Relaxed surfaces of Cd2Se3S (Pm)

Miller indices refer to the conventional cell with roughly a = 5.4 Å, b = 4.1 Å, c = 6.6 Å, beta = 90.3°. A slab's termination, or an adsorbate's site, needn't be the most stable one. Unless it was free, the lattice is the bulk crystal's, which may come from another functional.

A (110) slab (10 Cd, 5 S and 15 Se atoms), relaxed in r2SCAN+rVV10 with the first 10 atoms held:
30
Lattice="6.5855 0 0 -0.0395 6.7294 0 0 0 28.6539" pbc="T T F"
Se 2.58 1.853 11.644
Se 0.627 5.256 11.614
Se 3.971 5.934 13.737
S 5.935 2.536 13.762
Cd 3.363 1.847 14.307
Cd 6.527 5.135 14.368
Se 0.667 1.112 14.887
Se 2.58 4.439 14.917
Se 4.01 1.79 17.01
S 5.935 5.122 17.036
Se 3.978 0.724 6.962
S 5.886 4.116 7.231
Cd 3.459 3.236 7.897
Cd 6.339 6.605 8.024
Se 2.546 5.972 8.21
Se 0.655 2.65 8.273
Se 3.992 3.378 10.534
S 5.856 6.718 10.593
Cd 3.249 6.023 10.929
Cd -0.008 2.583 11.032
Cd 6.52 0.943 17.687
Cd 3.432 4.404 17.673
Se 0.711 3.653 18.032
Se 2.596 0.262 18.117
S 5.938 0.986 20.343
Se 4.013 4.409 20.453
Cd 3.237 0.429 20.725
Cd 0.158 3.705 20.661
Se 0.627 6.319 21.534
Se 2.613 2.908 21.668

A (010) slab (16 Cd, 8 S and 24 Se atoms), relaxed in r2SCAN+rVV10:
48
Lattice="6.5855 0 0 -0.079 10.5615 0 0 0 31.0649" pbc="T T F"
Se 4.089 0.829 7.043
Se 2.452 9.58 7.278
Cd 6.479 10.532 7.998
Se 0.43 7.108 9.039
S 5.971 3.554 9.063
Cd 3.619 2.387 9.174
Cd 2.942 8.21 9.532
Se 0.767 1.896 9.66
S 5.741 8.815 9.749
Se 2.566 4.341 10.978
Cd 6.468 5.263 11.012
Se 3.89 6.291 11.291
Se 4.012 0.94 11.432
Se 2.488 9.661 11.748
Cd 6.456 10.516 11.802
Cd 3.262 2.883 13.208
S 5.883 3.616 13.198
Se 0.605 7.084 13.238
Se 0.628 1.875 13.688
Cd 3.344 7.805 13.652
S 5.855 8.814 13.754
Cd 6.484 5.256 15.199
Se 3.987 0.9 15.343
Se 2.525 4.32 15.38
Se 3.947 6.181 15.721
Se 2.485 9.601 15.685
Cd 6.444 10.537 15.866
S 5.894 3.534 17.311
Cd 3.383 2.524 17.413
Se 0.589 7.155 17.377
Se 0.644 1.803 17.827
Cd 3.222 8.164 17.857
S 5.844 8.897 17.867
Se 2.528 4.38 19.317
Cd 6.496 5.236 19.263
Se 3.973 6.221 19.633
Se 3.929 1.01 19.774
Se 2.527 9.622 20.087
Cd 6.429 10.544 20.053
S 5.78 3.534 21.316
Se 0.728 7.177 21.405
Cd 2.981 2.929 21.533
Cd 3.579 7.667 21.891
Se 0.47 1.827 22.026
S 5.932 8.835 22.002
Cd 6.519 5.251 23.067
Se 2.492 4.299 23.787
Se 4.05 6.11 24.022

A (001) slab (4 Cd, 2 S and 6 Se atoms), relaxed in r2SCAN+rVV10 with the first 6 atoms held:
12
Lattice="4.1712 0 0 0 5.2809 0 0 0 25.6181" pbc="T T F"
S 2.086 1.705 10.539
Cd 0 0.046 11.143
Se 2.086 3.53 11.843
Se 0 0.952 13.775
Cd 2.086 2.614 14.546
Se 0 4.339 15.18
Se 0 1.135 7.076
Cd 2.086 2.584 8.09
Se 0 4.482 8.459
S 2.086 1.929 17.275
Cd 0 0.119 17.646
Se 2.086 3.793 18.554

A (111) slab (20 Cd, 10 S and 30 Se atoms), relaxed in r2SCAN+rVV10 with the first 26 atoms held:
60
Lattice="7.7954 0 0 3.2647 12.6736 0 0 0 29.0628" pbc="T T F"
S 6.096 3.745 11.473
S 3.831 10.082 11.473
Cd 5.48 6.281 12.285
Cd 11.01 12.618 12.285
Se 7.209 2.623 13.063
Se 4.944 8.96 13.063
Se 3.355 1.984 13.519
Se 8.885 8.321 13.519
Cd 1.692 4.2 13.748
Cd 7.222 10.537 13.748
Se 7.71 6.322 13.952
Se 5.444 12.659 13.952
S 3.864 5.693 14.409
S 9.394 12.03 14.409
Cd 5.514 1.892 15.222
Cd 3.248 8.229 15.222
Se 4.977 4.571 16
Se 10.507 10.907 16
Se 1.123 3.932 16.456
Se 6.653 10.269 16.456
Cd 7.255 6.148 16.685
Cd 4.99 12.485 16.685
Se 7.743 1.933 16.889
Se 5.478 8.27 16.889
S 3.898 1.304 17.346
S 9.428 7.641 17.346
Se 4.63 1.04 6.631
Se 3.644 10.62 7.38
Se 5.625 4.605 7.467
Se 4.034 2.867 7.936
Se 2.362 8.679 7.91
Cd 6.615 0.04 7.963
Cd 4.326 6.853 8.236
S 0.607 1.829 8.536
S 6.399 8.28 8.521
Cd 7.545 4.193 9.373
Cd 5.39 10.577 9.431
Se 1.692 0.685 10.142
Se 7.298 6.999 10.134
Se 5.651 0.057 10.526
Cd 9.477 8.653 10.623
Cd 3.96 2.217 10.743
Se 3.292 6.364 10.694
Se 2.135 4.328 10.956
Se 7.701 10.757 10.977
Cd 3.433 3.803 18.158
Cd 8.749 9.986 18.373
Se 5.189 0.131 18.718
Se 2.915 6.622 18.891
Se 4.116 12.277 19.406
Cd 6.964 2.01 19.513
Se 6.398 5.891 19.458
Cd 5.305 8.715 19.545
S 1.649 2.908 20.106
Cd 8.792 5.371 20.098
Se 3.168 10.201 20.054
Se 5.168 3.837 20.345
S 7.298 9.77 20.539
Cd 6.527 12.175 20.52
Se 3.135 2.071 21.55
